Relaxed point defects in CaCd3S4 (Pm-3m)

Each is one defect in a periodic cell, named by the atoms that it adds and removes. Nearby atoms may have rearranged, and its site needn't be the most stable one. Unless it was free, the lattice is the bulk crystal's, which may come from another functional.

One interstitial H atom (Ca6Cd18HS24, charge +1), loosely relaxed in r2SCAN:
49
Lattice="-5.518 -5.518 5.518 -5.518 5.518 5.518 -5.518 0 -11.0359" pbc="T T T"
S -5.529 0.036 -8.268
Cd -8.304 -2.745 -5.767
S -8.285 -0.112 -5.515
Ca -5.523 0.001 -5.512
S -10.929 2.747 -5.481
Cd -8.279 2.76 -5.53
H -7.678 -3.303 -3.218
Cd -11.19 -2.808 -2.899
Cd -8.226 0.048 -2.814
Cd -2.714 0.003 -2.762
S -11.099 -0.084 -2.741
S -5.525 -0.128 -2.749
Cd -11.043 2.71 -2.75
S -8.331 2.673 -2.701
S -8.551 -2.566 -2.503
S -5.485 2.755 -0.119
S -5.487 -2.765 0.033
Ca -11.046 0.01 0.012
Ca -5.528 -0.004 -0.001
S -2.761 -0.035 -0.034
Cd -8.27 2.723 0.001
S -11.054 2.759 -0.011
S -8.281 5.512 -0.01
Cd -8.186 -2.797 0.124
S -11.164 -2.744 0.14
S -8.296 -0.023 0.066
S -13.801 0.145 0.107
Cd -5.5 -2.767 2.717
Cd -8.256 -0.013 2.741
S -5.465 0.027 2.74
Cd -2.764 -0.016 2.721
S -8.129 2.78 2.728
S -2.782 2.762 2.735
S -8.279 -2.786 2.75
Cd -11.022 -2.75 2.762
Cd -13.839 -0.221 2.786
S -11.145 0.16 2.769
Cd -10.756 2.771 2.783
Cd -5.46 2.75 2.756
S -5.558 -2.764 5.42
S -8.281 0.027 5.426
Cd -8.284 -2.758 5.493
Ca -11.029 -0.009 5.508
Ca -5.526 -0.006 5.513
Cd -8.241 2.75 5.465
Ca -5.516 5.501 5.502
Cd -8.271 -0.008 8.244
S -8.234 2.736 8.153
S -10.97 -0.04 8.25

One interstitial H atom (Ca6Cd18HS24, charge -1), loosely relaxed in r2SCAN:
49
Lattice="-5.518 -5.518 5.518 -5.518 5.518 5.518 -5.518 0 -11.0359" pbc="T T T"
S -5.537 0.026 -8.264
S -10.928 -2.733 -5.566
Cd -8.195 -2.767 -5.519
S -8.26 0.042 -5.469
Ca -5.488 -0.046 -5.485
Cd -8.143 2.749 -5.538
Cd -11.107 -2.827 -3.075
S -8.159 -2.798 -2.763
Cd -13.75 0.011 -2.773
Cd -8.328 -0.013 -2.78
Cd -2.76 0.015 -2.781
S -11.083 0.375 -2.833
S -5.46 -0.121 -2.722
S -8.3 2.823 -2.683
Cd -11.019 2.904 -2.749
Cd -5.553 2.711 -2.507
H -10.932 -1.99 -1.612
Ca -11.017 -0.141 -0.127
S -8.257 -0.067 -0.09
S -8.238 -5.478 -0.021
Cd -8.431 -2.775 -0.041
S -5.326 -2.769 -0.005
S -13.77 -0.061 -0.004
Ca -5.488 -0.041 -0.001
S -2.722 0.099 -0.011
S -11.039 2.708 0.021
Cd -8.336 2.744 0.003
S -5.528 2.753 0.024
S -11.036 -2.836 0.545
S -8.124 -2.758 2.737
Cd -5.501 -2.752 2.665
Cd -13.712 0.008 2.743
Cd -8.275 -0.011 2.747
S -5.536 0.019 2.742
Cd -2.774 0.02 2.731
S -10.942 0.052 2.721
S -8.201 2.762 2.679
S -2.836 -2.685 2.802
Cd -11.013 2.731 2.762
S -2.855 2.746 2.787
Cd -5.519 2.788 2.799
S -5.619 2.808 5.448
Cd -8.275 -2.753 5.454
S -8.249 -0.082 5.516
Ca -11.003 0.022 5.486
Ca -5.498 0.062 5.488
Cd -8.237 2.762 5.537
S -10.992 0.021 8.252
Ca -11.007 0.002 11.006
